Relaxed surfaces of TiMnSn4 (P6222)

Miller indices refer to the conventional cell with roughly a = 5.5 Å, c = 14.0 Å. A slab's termination, or an adsorbate's site, needn't be the most stable one. Unless it was free, the lattice is the bulk crystal's, which may come from another functional.

A (0001) slab (3 Mn, 12 Sn and 3 Ti atoms, net moment 8.6 μB), relaxed in RPBE with the first 12 atoms held:
18
Lattice="5.7124 0 0 -2.8562 4.9471 0 0 0 27.3257" pbc="T T F"
Sn -1.428 2.474 6.031
Mn 0 0 6.886
Ti 2.856 0 6.861
Sn 1.428 2.474 7.107
Sn 4.266 0.835 9.195
Sn -1.41 4.112 9.195
Sn 1.428 2.474 10.865
Mn 0 0 11.578
Ti -1.428 2.474 11.578
Sn 2.856 0 12.291
Sn 0 1.67 13.961
Sn 2.856 3.277 13.961
Sn 2.856 0 15.737
Mn 0 0 16.31
Ti 1.428 2.474 16.33
Sn -1.428 2.474 17.084
Sn 1.412 0.754 18.759
Sn 1.444 4.193 18.759

A (0001) slab with N added as an adsorbate (3 Mn, 1 N, 12 Sn and 3 Ti atoms, net moment 8.6 μB), relaxed in RPBE with the first 12 atoms held:
19
Lattice="5.7124 0 0 -2.8562 4.9471 0 0 0 27.3257" pbc="T T F"
Sn 1.416 0.746 6.102
Sn 1.44 4.201 6.102
Sn -1.428 2.474 7.765
Mn 0 0 8.537
Ti 1.428 2.474 8.508
Sn 2.856 0 9.195
Sn 0 1.67 10.865
Sn 2.856 3.277 10.865
Sn 2.856 0 12.535
Mn 0 0 13.248
Ti -1.428 2.474 13.248
Sn 1.428 2.474 13.961
Sn 4.232 0.844 15.591
Sn -1.438 4.089 15.636
Sn 1.419 2.455 17.425
Mn 5.676 0.012 17.946
Ti 2.974 0.039 18.031
Sn -1.432 2.733 18.966
N 4.338 0.627 19.16

A (0001) slab with N added as an adsorbate (3 Mn, 1 N, 12 Sn and 3 Ti atoms, net moment 9.3 μB), relaxed in RPBE with the first 12 atoms held:
19
Lattice="5.7124 0 0 -2.8562 4.9471 0 0 0 27.3257" pbc="T T F"
Sn -1.428 2.474 6.031
Mn 0 0 6.886
Ti 2.856 0 6.861
Sn 1.428 2.474 7.107
Sn 4.266 0.835 9.195
Sn -1.41 4.112 9.195
Sn 1.428 2.474 10.865
Mn 0 0 11.578
Ti -1.428 2.474 11.578
Sn 2.856 0 12.291
Sn 0 1.67 13.961
Sn 2.856 3.277 13.961
Sn 0.107 4.943 15.46
Mn 5.626 0.02 16.373
Ti 1.446 2.477 16.417
Sn -1.388 2.54 17.05
N 1.484 0.743 17.155
Sn 1.476 4.251 18.824
Sn 1.586 0.928 19.313

A (0001) slab (3 Mn, 12 Sn and 3 Ti atoms, net moment 8.8 μB), relaxed in RPBE with the first 12 atoms held:
18
Lattice="5.7124 0 0 -2.8562 4.9471 0 0 0 27.3257" pbc="T T F"
Sn 1.416 0.746 6.102
Sn 1.44 4.201 6.102
Sn -1.428 2.474 7.765
Mn 0 0 8.537
Ti 1.428 2.474 8.508
Sn 2.856 0 9.195
Sn 0 1.67 10.865
Sn 2.856 3.277 10.865
Sn 2.856 0 12.535
Mn 0 0 13.248
Ti -1.428 2.474 13.248
Sn 1.428 2.474 13.961
Sn 4.232 0.857 15.616
Sn -1.374 4.088 15.615
Sn 1.424 2.473 17.709
Mn -2.855 4.946 17.901
Ti 2.854 0.001 17.956
Sn -1.427 2.471 18.791

A (0001) slab (3 Mn, 12 Sn and 3 Ti atoms, net moment 9.2 μB), relaxed in r2SCAN with the first 6 atoms held:
18
Lattice="5.6762 0 0 -2.8381 4.9157 0 0 0 27.1128" pbc="T T F"
Sn 2.838 0 12.043
Mn 0 0 12.723
Ti -1.419 2.458 12.723
Sn 1.419 2.458 13.404
Sn 4.219 0.841 15.07
Sn -1.381 4.074 15.07
Sn -1.419 2.458 7.287
Mn 0 0 8.113
Ti 1.419 2.458 8.074
Sn 2.838 0 8.244
Sn 0.003 1.737 10.382
Sn 2.835 3.178 10.382
Sn 1.419 2.458 16.894
Mn 0 0 17.405
Ti 2.838 0 17.408
Sn -1.419 2.458 18.112
Sn 1.375 0.822 19.833
Sn 1.463 4.094 19.833

A (10-11) slab (9 Mn, 36 Sn and 9 Ti atoms, net moment 25.8 μB), relaxed in r2SCAN with the first 21 atoms held:
54
Lattice="5.6762 0 0 2.8381 14.9123 0 0 0 28.298" pbc="T T F"
Mn 2.838 11.671 11.442
Sn 5.676 12.314 11.666
Sn 1.419 5.788 11.991
Sn 4.257 7.073 12.44
Sn 2.838 0.547 12.764
Mn 5.676 1.19 12.989
Sn 4.219 3.682 12.968
Sn 4.257 10.219 13.538
Ti 7.095 10.861 13.762
Sn 2.838 13.332 13.804
Ti 2.838 5.62 14.536
Mn 5.676 5.62 14.536
Sn 7.133 8.113 14.515
Sn 1.457 3.128 14.557
Ti 1.419 0.38 15.309
Sn 5.676 12.821 15.268
Sn 4.257 1.022 15.534
Sn 4.219 7.558 16.103
Mn 5.676 10.051 16.083
Sn 2.838 10.693 16.307
Sn 4.257 4.168 16.632
Sn 4.098 7.378 7.44
Sn 7.212 8.912 8
Sn 5.788 2.326 8.186
Sn 1.611 5.369 8.335
Mn 2.863 2.805 8.406
Sn 7.034 11.999 8.838
Sn 2.707 0.082 9.113
Ti 4.179 12.505 9.228
Sn 4.31 9.725 9.72
Sn 4.341 4.796 9.871
Ti 5.73 7.242 9.913
Mn 2.883 7.279 9.996
Sn 8.425 14.489 10.563
Ti 4.214 2.014 10.663
Sn 1.389 2.664 10.916
Sn 7.087 9.224 11.4
Sn 1.415 5.438 17.082
Sn 2.879 13.864 17.416
Mn 5.756 14.456 17.676
Sn 1.384 1.909 17.769
Sn 7.06 8.547 18.142
Ti 4.214 9.195 18.394
Sn 5.613 11.635 18.532
Mn 2.888 3.936 19.086
Ti 5.699 3.961 19.107
Sn 4.356 6.421 19.302
Sn 4.313 1.47 19.482
Ti 7.078 13.624 19.873
Sn 2.731 11.11 19.972
Sn 4.255 14.009 20.203
Sn 1.495 5.892 20.647
Mn 2.84 8.389 20.633
Sn 5.777 8.861 20.901

A (10-11) slab (9 Mn, 36 Sn and 9 Ti atoms, net moment 25.7 μB), relaxed in r2SCAN:
54
Lattice="5.6762 0 0 2.8381 14.9123 0 0 0 28.1743" pbc="T T F"
Sn 5.759 2.298 7.717
Sn 7.166 9.104 7.801
Mn 2.843 2.79 7.963
Sn 1.496 5.244 8.053
Sn 7.049 12.109 8.365
Sn 2.69 0.104 8.649
Ti 4.189 12.516 8.752
Sn 4.292 9.686 9.084
Sn 4.335 4.798 9.361
Ti 5.783 7.241 9.478
Mn 2.913 7.301 9.56
Sn 2.761 14.49 10.146
Ti 4.197 2.017 10.219
Sn 1.373 2.641 10.46
Mn 2.889 11.665 10.933
Sn 7.062 9.243 10.987
Sn 5.695 12.28 11.204
Sn 1.448 5.809 11.562
Sn 4.301 7.146 12.03
Sn 2.813 0.494 12.308
Mn 5.624 1.198 12.527
Sn 4.218 3.721 12.49
Sn 4.225 10.203 13.113
Ti 7.07 10.861 13.322
Sn 2.795 13.337 13.332
Sn 1.447 3.121 14.096
Ti 2.838 5.62 14.087
Mn 5.665 5.62 14.087
Sn 7.123 8.12 14.078
Sn 5.633 12.816 14.842
Ti 1.393 0.38 14.852
Sn 4.225 1.038 15.061
Mn 5.624 10.042 15.648
Sn 4.218 7.52 15.684
Sn 2.813 10.746 15.867
Sn 4.301 4.094 16.144
Sn 1.448 5.432 16.612
Sn 2.857 13.873 16.97
Sn 1.385 1.998 17.188
Mn 5.727 14.488 17.241
Sn 7.049 8.599 17.714
Ti 4.197 9.224 17.955
Sn 5.599 11.663 18.028
Mn 2.913 3.94 18.614
Ti 5.783 4 18.696
Sn 4.335 6.442 18.813
Sn 4.292 1.555 19.09
Ti 7.027 13.637 19.422
Sn 2.69 11.137 19.525
Sn 4.211 14.044 19.809
Sn 1.496 5.997 20.121
Mn 2.843 8.451 20.212
Sn 1.49 2.137 20.373
Sn 5.759 8.942 20.457

A (20-23) slab (15 Mn, 60 Sn and 15 Ti atoms, net moment 44.5 μB), relaxed in r2SCAN:
90
Lattice="5.6762 0 0 2.8381 31.7856 0 0 0 24.2129" pbc="T T F"
Sn 2.195 0.468 7.44
Sn 1.747 5.803 7.424
Sn 4.271 13.275 7.418
Sn 4.158 23.929 7.433
Sn 4.962 26.97 7.4
Sn 5.801 18.382 7.539
Sn 4.186 3.285 7.71
Ti 1.382 3.079 7.812
Sn 1.45 10.826 7.828
Ti 1.416 13.611 7.813
Ti 2.816 8.319 7.859
Mn 2.889 18.848 7.874
Mn 5.578 29.648 7.862
Mn 5.801 8.309 8.024
Sn 2.696 30.095 8.049
Sn 2.74 16.093 8.113
Sn 7.183 21.263 8.217
Sn 7.092 24.939 8.291
Sn 5.619 15.369 9.425
Sn 4.247 6.468 9.532
Sn 4.195 10.115 9.49
Sn 4.366 20.62 9.515
Sn 7.116 27.787 9.546
Sn 5.555 1.269 9.552
Mn 2.753 1.978 9.903
Mn 5.766 12.448 9.852
Ti 5.712 23.044 9.945
Ti 4.215 17.748 9.997
Mn 2.874 23.098 9.962
Ti 4.25 28.447 9.957
Sn 2.893 12.99 10.192
Sn 4.308 25.574 10.153
Sn 1.315 4.426 10.251
Sn 7.066 18.356 10.294
Sn 1.484 7.716 10.355
Sn 5.651 30.891 10.4
Sn 7.053 24.777 11.721
Sn 2.786 30.135 11.725
Sn 4.217 3.58 11.797
Sn 1.39 10.728 11.843
Sn 2.865 15.946 11.818
Sn 7.136 21.309 11.773
Ti 4.249 0.792 12.13
Mn 2.821 6.034 12.106
Ti 5.582 6.034 12.106
Ti 4.249 11.276 12.083
Mn 5.664 16.575 12.129
Mn 2.826 27.278 12.084
Sn 1.39 1.34 12.37
Sn 4.217 8.488 12.416
Sn 4.298 22.544 12.439
Sn 5.703 27.907 12.395
Sn 5.624 13.719 12.488
Sn 4.215 19.076 12.492
Sn 2.813 12.962 13.813
Sn 1.484 4.352 13.858
Sn 4.228 25.498 13.919
Sn 1.315 7.642 13.962
Sn 5.731 30.863 14.021
Sn 7.146 18.28 14.06
Ti 7.054 26.106 14.216
Mn 2.753 10.09 14.31
Ti 1.412 15.406 14.256
Ti 2.874 20.809 14.268
Mn 5.712 20.755 14.251
Mn 2.928 31.405 14.361
Sn 4.195 1.953 14.723
Sn 4.247 5.6 14.681
Sn 5.555 10.799 14.661
Sn 4.278 16.066 14.667
Sn 7.204 23.233 14.698
Sn 2.781 28.484 14.788
Sn 4.254 18.915 15.921
Sn 4.345 22.59 15.996
Sn 5.578 27.76 16.1
Mn 5.801 3.759 16.189
Sn 5.534 13.759 16.164
Mn 5.727 25.005 16.339
Sn 1.45 1.242 16.385
Ti 2.816 3.749 16.354
Ti 1.382 8.988 16.401
Mn 2.74 14.205 16.351
Ti 4.254 30.243 16.4
Sn 4.186 8.783 16.503
Sn 2.962 25.472 16.674
Sn 1.747 6.265 16.789
Sn 2.195 11.6 16.773
Sn 2.124 16.883 16.813
Sn 6.996 19.924 16.78
Sn 7.109 30.578 16.795

A (20-21) slab (15 Mn, 60 Sn and 15 Ti atoms, net moment 42.4 μB), relaxed in r2SCAN with the first 36 atoms held:
90
Lattice="5.6762 0 0 2.8381 28.5834 0 0 0 27.5916" pbc="T T F"
Sn 4.295 10.857 11.32
Sn 2.838 15.624 11.299
Sn 4.257 22.022 11.629
Mn 2.838 8.401 11.746
Ti 5.676 8.401 11.746
Sn 7.095 23.363 11.863
Sn 2.838 1.177 12.192
Sn 4.295 5.944 12.171
Sn 7.095 26.645 12.436
Mn 2.838 13.024 12.553
Ti 4.257 27.315 12.553
Sn 5.676 13.694 12.67
Sn 7.057 20.103 12.935
Sn 1.381 10.567 12.978
Sn 5.676 16.976 13.243
Ti 4.257 3.355 13.36
Mn 2.838 17.647 13.36
Sn 1.419 4.025 13.477
Sn 5.676 0.91 13.72
Sn 4.295 24.726 13.742
Sn 1.419 7.308 14.05
Mn 2.838 22.27 14.167
Ti 5.676 22.27 14.167
Sn 4.257 8.648 14.284
Sn 2.838 15.046 14.614
Sn 4.295 19.813 14.592
Sn 4.257 11.931 14.857
Ti 1.419 12.601 14.974
Mn 2.838 26.893 14.974
Sn 5.676 27.563 15.091
Sn 4.219 5.388 15.356
Sn 7.057 24.436 15.399
Sn 2.838 2.262 15.664
Mn 5.676 2.932 15.781
Ti 4.257 17.224 15.781
Sn 7.095 17.894 15.898
Sn 4.294 27.723 7.509
Sn 5.682 2.03 7.581
Ti 7.104 28.152 7.811
Sn 4.35 20.953 8.185
Sn 2.966 17.969 8.445
Sn 4.279 4.871 8.497
Ti 1.473 4.213 8.615
Mn 5.698 18.487 8.616
Sn 7.156 25.5 8.604
Sn 2.854 1.765 8.882
Sn 4.164 8.139 9.236
Ti 2.871 23.113 9.381
Mn 5.733 23.143 9.409
Sn 1.498 9.706 9.558
Sn 7.201 20.659 9.606
Sn 5.609 15.896 9.741
Sn 1.379 12.913 9.95
Mn 5.782 27.704 10.089
Ti 4.204 13.464 10.229
Sn 2.914 28.303 10.218
Sn 1.397 6.38 10.344
Sn 4.237 25.356 10.387
Sn 5.622 3.247 10.802
Mn 2.792 3.828 10.909
Ti 7.075 18.069 10.955
Sn 4.246 18.761 11.088
Sn 1.528 9.992 16.237
Sn 5.679 14.752 16.29
Sn 7.102 21.156 16.423
Mn 5.724 7.512 16.49
Ti 2.887 7.567 16.57
Sn 4.213 22.542 16.666
Sn 5.565 0.302 17.102
Sn 1.456 5.139 17.138
Mn 5.725 12.16 17.335
Sn 4.196 25.801 17.259
Ti 7.025 26.46 17.399
Sn 2.969 12.86 17.499
Sn 4.444 9.668 17.825
Sn 4.161 19.207 17.888
Ti 1.334 2.475 18.102
Sn 2.728 16.115 18.068
Mn 5.671 16.847 18.131
Sn 4.185 3.038 18.397
Sn 2.687 0.035 18.622
Sn 4.362 6.227 18.708
Sn 7.163 23.886 18.731
Mn 5.659 21.461 18.849
Ti 2.826 21.435 18.929
Sn 1.258 7.797 19.034
Sn 7.015 19.015 19.314
Mn 5.643 26.039 19.743
Sn 2.905 26.553 19.92
Sn 4.298 23.579 20.172

A (11-22) slab (12 Mn, 48 Sn and 12 Ti atoms, net moment 34.1 μB), relaxed in r2SCAN:
72
Lattice="9.8314 0 0 0 15.1799 0 0 0 24.72" pbc="T T F"
Sn 2.363 1.21 7.629
Mn 4.851 5.328 7.788
Sn 5.691 2.604 7.935
Sn 9.721 6.148 7.994
Sn 6.705 7.526 8.022
Ti 7.501 10.261 8.059
Sn 8.837 2.537 8.204
Sn 2.717 11.116 8.384
Sn 5.737 12.465 8.461
Ti 4.844 15.151 8.478
Mn 9.811 0.051 8.609
Sn 2.358 4.223 8.581
Sn 3.52 7.505 8.664
Sn 8.98 12.557 8.726
Ti 7.309 4.814 8.873
Sn 0.196 9.178 8.879
Mn 5.103 9.823 9.259
Sn 2.37 13.936 9.379
Sn 7.329 15.105 9.803
Mn 9.813 4.362 10.183
Sn 4.044 1.701 10.542
Sn 4.884 4.881 10.529
Ti 2.495 9.237 10.603
Sn 0.901 1.668 10.687
Sn 7.492 9.782 10.792
Sn 8.059 6.576 10.891
Sn 1.575 6.524 10.982
Mn 4.875 14.143 10.983
Ti 9.796 14.14 11.103
Sn 7.381 3.176 11.254
Sn 0.753 11.419 11.327
Sn 4.052 11.422 11.407
Ti 2.434 3.848 11.6
Sn 4.921 8.097 11.645
Mn 0.04 8.72 11.854
Sn 7.344 13.042 12.151
Sn 2.428 14.134 12.569
Mn 4.956 3.276 12.866
Sn 0.006 3.9 13.075
Ti 7.35 8.148 13.12
Sn 8.968 0.575 13.313
Sn 5.669 0.578 13.393
Sn 2.465 8.821 13.466
Ti 4.88 13.036 13.617
Sn 6.491 5.472 13.738
Mn 9.791 13.033 13.737
Sn 3.144 5.42 13.828
Sn 2.576 2.214 13.928
Sn 5.817 10.329 14.033
Ti 7.411 2.759 14.117
Sn 9.8 7.115 14.191
Sn 8.959 10.295 14.178
Mn 4.897 7.634 14.537
Sn 2.414 12.071 14.917
Sn 7.285 13.241 15.341
Mn 0.187 2.173 15.461
Sn 5.111 2.818 15.841
Ti 2.393 7.182 15.847
Sn 4.064 14.619 15.994
Sn 8.435 4.491 16.056
Sn 7.274 7.774 16.139
Mn 4.896 11.945 16.111
Ti 9.759 12.025 16.242
Sn 7.633 0.881 16.336
Sn 0.821 14.711 16.259
Sn 3.922 9.459 16.515
Ti 2.586 1.735 16.661
Sn 1.79 4.47 16.698
Sn 4.805 5.849 16.726
Sn 0.775 9.392 16.785
Mn 9.767 6.669 16.932
Sn 7.278 10.786 17.091

A (10-10) slab (9 Mn, 36 Sn and 9 Ti atoms, net moment 25.5 μB), relaxed in r2SCAN with the first 18 atoms held:
54
Lattice="5.6762 0 0 0 14.0788 0 0 0 28.6059" pbc="T T F"
Sn 4.219 7.039 12.266
Sn 1.457 11.732 12.266
Mn 0 0 13.107
Sn 2.838 0.68 13.107
Sn 2.838 4.012 13.107
Mn 0 4.693 13.107
Mn 0 9.386 13.107
Ti 2.838 9.386 13.107
Sn 1.457 7.039 13.948
Sn 4.219 11.732 13.948
Sn 0 2.346 14.79
Ti 4.257 0 15.565
Ti 1.419 4.693 15.565
Sn 4.257 5.373 15.565
Sn 4.257 8.705 15.565
Sn 1.419 10.066 15.565
Sn 1.419 13.398 15.565
Sn 2.838 2.346 16.34
Sn 1.471 7.07 7.449
Sn 4.205 11.702 7.449
Sn 5.61 0.643 8.171
Sn 0.066 4.05 8.171
Mn 2.811 4.74 8.256
Ti 0 9.386 8.27
Mn 2.838 9.386 8.35
Mn 2.865 14.032 8.256
Sn 4.342 7.008 8.9
Sn 1.334 11.764 8.9
Sn 2.838 2.346 9.659
Ti 4.208 4.699 10.638
Sn 1.356 5.366 10.649
Sn 4.321 13.405 10.649
Ti 1.469 14.073 10.638
Sn 1.397 8.689 10.687
Sn 4.279 10.083 10.687
Sn 0 2.346 11.283
Sn 1.421 7.051 17.243
Sn 4.256 11.721 17.243
Mn 2.897 4.728 18.044
Ti 0 9.386 17.983
Mn 2.838 9.386 17.977
Mn 2.779 14.043 18.044
Sn 5.61 0.559 18.057
Sn 0.066 4.134 18.057
Sn 4.281 7.147 19.037
Sn 1.395 11.624 19.037
Sn 2.838 2.346 19.662
Ti 4.219 4.694 20.371
Sn 1.509 8.576 20.407
Sn 4.168 10.196 20.407
Ti 1.458 14.077 20.371
Sn 1.413 5.301 20.611
Sn 4.263 13.471 20.611
Sn 0 2.346 20.998

A (20-21) slab (15 Mn, 60 Sn and 15 Ti atoms, net moment 42.2 μB), relaxed in r2SCAN with the first 37 atoms held:
90
Lattice="5.6762 0 0 2.8381 28.5834 0 0 0 28.1555" pbc="T T F"
Sn 1.419 4.025 11.619
Sn 5.676 0.91 11.863
Sn 4.295 24.726 11.884
Sn 1.419 7.308 12.192
Mn 2.838 22.27 12.309
Ti 5.676 22.27 12.309
Sn 4.257 8.648 12.427
Sn 4.295 19.813 12.735
Sn 2.838 15.046 12.756
Sn 4.257 11.931 13
Ti 1.419 12.601 13.117
Mn 2.838 26.893 13.117
Sn 5.676 27.563 13.234
Sn 4.219 5.388 13.498
Sn 7.057 24.436 13.542
Sn 2.838 2.262 13.807
Mn 5.676 2.932 13.924
Ti 4.257 17.224 13.924
Sn 7.095 17.894 14.041
Sn 1.457 10.011 14.306
Sn 5.676 14.779 14.284
Sn 7.095 21.177 14.614
Ti 2.838 7.555 14.731
Mn 5.676 7.555 14.731
Sn 4.257 22.517 14.848
Sn 5.676 0.331 15.178
Sn 1.457 5.099 15.156
Sn 4.257 25.8 15.421
Mn 5.676 12.178 15.538
Ti 7.095 26.47 15.538
Sn 2.838 12.849 15.655
Sn 4.219 19.257 15.92
Sn 4.219 9.722 15.963
Sn 2.838 16.131 16.228
Ti 1.419 2.51 16.345
Mn 5.676 16.801 16.345
Sn 4.257 3.18 16.462
Sn 4.113 8.074 7.44
Sn 1.54 9.677 7.732
Sn 1.417 12.868 8.031
Sn 5.675 15.86 8.172
Ti 4.223 13.433 8.381
Sn 1.623 6.261 8.674
Sn 5.819 3.206 9.009
Mn 2.893 3.747 9.146
Sn 4.281 18.723 9.064
Ti 7.148 18.058 9.178
Sn 4.321 10.775 9.271
Sn 2.841 15.621 9.494
Sn 4.171 21.958 9.803
Ti 5.744 8.375 9.908
Mn 2.901 8.43 9.978
Sn 7.183 23.548 10.114
Sn 2.775 1.169 10.295
Sn 4.359 5.957 10.274
Sn 7.052 26.769 10.524
Mn 2.906 12.992 10.661
Sn 5.753 13.603 10.757
Ti 4.198 27.326 10.797
Sn 7.07 20.244 10.902
Sn 1.433 10.576 11.054
Sn 5.615 17.105 11.367
Ti 4.246 3.343 11.507
Mn 2.786 17.704 11.478
Sn 2.841 0.032 16.861
Sn 7.228 23.885 16.888
Sn 4.267 6.422 16.985
Ti 2.87 21.428 17.097
Mn 5.737 21.388 17.062
Sn 1.382 7.819 17.236
Sn 5.582 14.158 17.702
Sn 1.362 11.066 17.822
Sn 7.154 18.993 17.762
Mn 5.706 26.013 17.885
Ti 4.193 11.729 17.962
Sn 2.964 26.682 18.08
Sn 4.363 23.569 18.312
Sn 1.322 4.477 18.464
Sn 5.56 1.411 18.624
Mn 2.832 2.122 18.703
Ti 7.033 16.353 18.67
Sn 4.206 16.786 18.93
Sn 2.705 13.891 19.195
Sn 4.331 9.155 19.296
Mn 2.827 6.727 19.42
Ti 5.67 6.704 19.492
Sn 4.177 4.285 19.898
Mn 2.811 11.31 20.304
Sn 5.745 11.815 20.49
Sn 1.468 8.847 20.737

A (20-21) slab (15 Mn, 60 Sn and 15 Ti atoms, net moment 41.9 μB), relaxed in r2SCAN:
90
Lattice="5.6762 0 0 2.8381 28.5834 0 0 0 26.8495" pbc="T T F"
Sn 1.481 6.3 7.438
Sn 5.769 3.305 7.685
Sn 4.35 18.524 7.726
Mn 2.822 3.83 7.854
Ti 7.225 18.147 7.87
Sn 4.215 10.875 8.289
Sn 2.284 15.517 8.334
Sn 4.212 21.635 8.549
Ti 5.684 8.443 8.683
Mn 2.839 8.419 8.769
Sn 7.263 23.426 8.785
Sn 2.706 1.227 8.932
Sn 4.337 5.984 8.86
Sn 7.05 26.84 9.18
Mn 2.88 13.076 9.424
Sn 5.611 13.679 9.522
Ti 4.205 27.35 9.454
Sn 1.366 10.69 9.71
Sn 7.082 20.263 9.672
Sn 5.664 17.069 10.044
Mn 2.843 17.759 10.146
Ti 4.201 3.382 10.184
Sn 4.308 24.673 10.345
Sn 5.576 0.941 10.433
Sn 1.382 4.036 10.355
Sn 1.377 7.283 10.935
Mn 2.87 22.284 11.044
Ti 5.698 22.3 11.046
Sn 4.274 8.7 11.194
Sn 2.868 15.112 11.438
Sn 4.29 19.867 11.416
Sn 4.28 11.954 11.733
Mn 2.897 26.907 11.761
Ti 1.458 12.633 11.851
Sn 5.73 27.539 11.912
Sn 4.238 5.421 12.15
Sn 7.122 24.474 12.136
Sn 2.841 2.174 12.452
Mn 5.652 2.906 12.598
Ti 4.313 17.263 12.606
Sn 7.151 17.916 12.744
Sn 1.48 10.017 12.942
Sn 5.705 14.814 12.955
Sn 7.125 21.172 13.3
Ti 2.838 7.555 13.425
Mn 5.674 7.555 13.425
Sn 4.287 22.522 13.549
Sn 0.029 0.296 13.894
Sn 1.48 5.093 13.908
Sn 4.313 25.778 14.105
Ti 7.151 26.431 14.244
Mn 5.652 12.204 14.252
Sn 2.841 12.937 14.397
Sn 4.238 9.69 14.7
Sn 4.284 19.22 14.714
Sn 2.892 16.155 14.938
Ti 1.458 2.477 14.999
Sn 4.28 3.156 15.116
Mn 5.735 16.786 15.089
Sn 2.868 -0.001 15.411
Sn 7.128 23.827 15.434
Sn 4.274 6.411 15.655
Ti 2.86 21.393 15.803
Mn 5.708 21.41 15.805
Sn 1.377 7.827 15.915
Sn 5.576 14.169 16.417
Sn 1.382 11.075 16.494
Sn 7.146 19.021 16.505
Ti 4.201 11.729 16.665
Mn 5.681 25.935 16.704
Sn 2.825 26.625 16.806
Sn 1.366 4.421 17.139
Sn 4.244 23.431 17.177
Sn 5.611 1.431 17.327
Mn 2.88 2.034 17.425
Ti 7.043 16.344 17.395
Sn 4.212 16.854 17.67
Sn 2.706 13.883 17.917
Sn 4.337 9.127 17.989
Mn 2.839 6.691 18.08
Sn 4.425 20.268 18.065
Ti 5.684 6.667 18.166
Sn 7.05 22.059 18.301
Sn 5.122 28.177 18.516
Sn 4.215 4.236 18.56
Mn 2.822 11.281 18.996
Ti 4.386 25.547 18.979
Sn 7.188 25.17 19.124
Sn 5.769 11.806 19.164
Sn 1.481 8.811 19.411

A (20-23) slab (15 Mn, 60 Sn and 15 Ti atoms, net moment 43.1 μB), relaxed in r2SCAN:
90
Lattice="5.6762 0 0 2.8381 31.7856 0 0 0 27.0771" pbc="T T F"
Sn 1.593 4.064 7.872
Sn 4.412 3.584 8.824
Sn 7.874 29.992 8.809
Sn 1.429 11.011 8.918
Sn 6.979 21.244 8.906
Sn 1.282 0.956 8.991
Sn 2.99 16.1 9.045
Ti 4.16 0.786 9.205
Ti 5.723 6.063 9.316
Sn 4.352 8.566 9.323
Ti 4.249 11.347 9.321
Mn 2.809 27.405 9.267
Mn 2.94 6.064 9.374
Mn 5.75 16.561 9.357
Sn 5.588 27.748 9.42
Sn 5.588 13.811 9.642
Sn 4.454 19.044 9.596
Sn 4.34 22.577 9.588
Sn 4.217 25.392 10.73
Sn 5.539 30.713 10.891
Sn 1.386 7.856 10.967
Sn 2.794 13.098 10.958
Sn 7.241 18.322 11.025
Sn 1.461 4.328 11.098
Mn 2.926 10.182 11.349
Ti 7.068 26.11 11.297
Mn 8.424 31.482 11.282
Ti 2.924 20.743 11.365
Mn 5.762 20.786 11.421
Sn 7.167 23.257 11.438
Ti 1.392 15.47 11.498
Sn 4.183 2.136 11.656
Sn 5.728 10.702 11.686
Sn 4.329 5.481 11.752
Sn 4.242 16.077 11.807
Sn 2.79 28.58 11.799
Sn 4.293 22.517 13.047
Sn 1.412 1.296 13.141
Sn 5.611 27.823 13.051
Sn 4.337 19.018 13.203
Sn 4.216 8.455 13.349
Sn 5.718 13.742 13.403
Mn 5.666 24.994 13.407
Ti 2.813 3.753 13.539
Mn 5.653 3.753 13.539
Ti 4.25 30.282 13.494
Ti 1.412 9.01 13.584
Mn 2.828 14.298 13.669
Sn 2.88 25.55 13.675
Sn 7.055 30.837 13.728
Sn 1.412 6.211 13.936
Sn 7.175 20.274 13.874
Sn 2.773 11.469 14.026
Sn 7.132 16.775 14.03
Sn 4.329 2.026 15.326
Sn 5.628 10.712 15.279
Sn 7.08 23.215 15.269
Sn 4.183 5.371 15.421
Sn 2.89 28.591 15.391
Sn 4.329 16.035 15.639
Ti 4.23 23.822 15.579
Mn 2.924 18.506 15.656
Ti 5.762 18.549 15.712
Mn 5.764 29.11 15.729
Mn 5.586 7.81 15.795
Ti 4.23 13.182 15.78
Sn 1.461 3.178 15.979
Sn 4.403 20.97 16.052
Sn 5.632 26.194 16.119
Sn 4.224 31.436 16.111
Sn 2.701 8.579 16.187
Sn 1.379 13.9 16.346
Sn 2.75 25.481 17.435
Sn 1.502 16.715 17.489
Sn 7.293 20.247 17.481
Mn 2.94 1.442 17.703
Sn 2.75 11.544 17.657
Mn 2.912 22.731 17.72
Ti 5.723 1.444 17.761
Mn 5.647 11.888 17.81
Ti 7.088 27.945 17.756
Sn 7.19 30.726 17.754
Ti 4.16 6.721 17.872
Sn 5.828 23.192 18.031
Sn 1.282 6.55 18.086
Sn 4.141 18.049 18.17
Sn 4.267 28.28 18.159
Sn 4.413 3.922 18.253
Sn 5.036 9.3 18.268
Sn 1.593 3.442 19.205

A (0001) slab with Sn2 beyond the crystal's formula (3 Mn, 14 Sn and 3 Ti atoms, net moment 8.3 μB), relaxed in r2SCAN:
20
Lattice="5.6762 0 0 -2.8381 4.9157 0 0 0 28.7788" pbc="T T F"
Sn 4.3 0.818 7.278
Sn -1.462 4.097 7.278
Sn 1.419 2.458 9.004
Mn 0 0 9.714
Ti 2.838 0 9.709
Sn -1.419 2.458 10.211
Sn 1.466 0.834 12.047
Sn 1.372 4.082 12.047
Sn -1.419 2.458 13.717
Mn 0 0 14.389
Ti 1.419 2.458 14.389
Sn 2.838 0 15.061
Sn -0.011 1.686 16.732
Sn 2.849 3.229 16.732
Sn 2.838 0 18.568
Mn 0 0 19.065
Ti -1.419 2.458 19.069
Sn 1.419 2.458 19.775
Sn 4.279 0.783 21.501
Sn -1.441 4.133 21.501

A (0001) slab with Sn8 beyond the crystal's formula (3 Mn, 20 Sn and 3 Ti atoms, net moment 8.3 μB), relaxed in r2SCAN:
26
Lattice="5.6762 0 0 -2.8381 4.9157 0 0 0 38.1646" pbc="T T F"
Sn 1.257 1.041 9.183
Sn 1.351 4.212 9.179
Sn 4.15 2.624 10.267
Sn 1.346 1.003 12.089
Sn 1.279 4.268 12.09
Sn 4.154 2.635 13.428
Mn 5.572 0.176 14.385
Ti 1.315 2.635 14.422
Sn 2.734 0.177 15.055
Sn -0.131 1.858 16.72
Sn 2.762 3.413 16.72
Sn 2.735 0.178 18.451
Mn -0.103 0.179 19.082
Ti -1.522 2.636 19.082
Sn 1.316 2.636 19.713
Sn 4.133 1.043 21.445
Sn -1.499 4.23 21.445
Sn 1.318 2.637 23.109
Ti 2.737 0.179 23.743
Mn -0.101 0.179 23.78
Sn -1.521 2.636 24.737
Sn 1.341 1.026 26.075
Sn 1.296 4.252 26.075
Sn -1.51 2.634 27.898
Sn 1.353 0.936 28.985
Sn 1.309 4.348 28.982
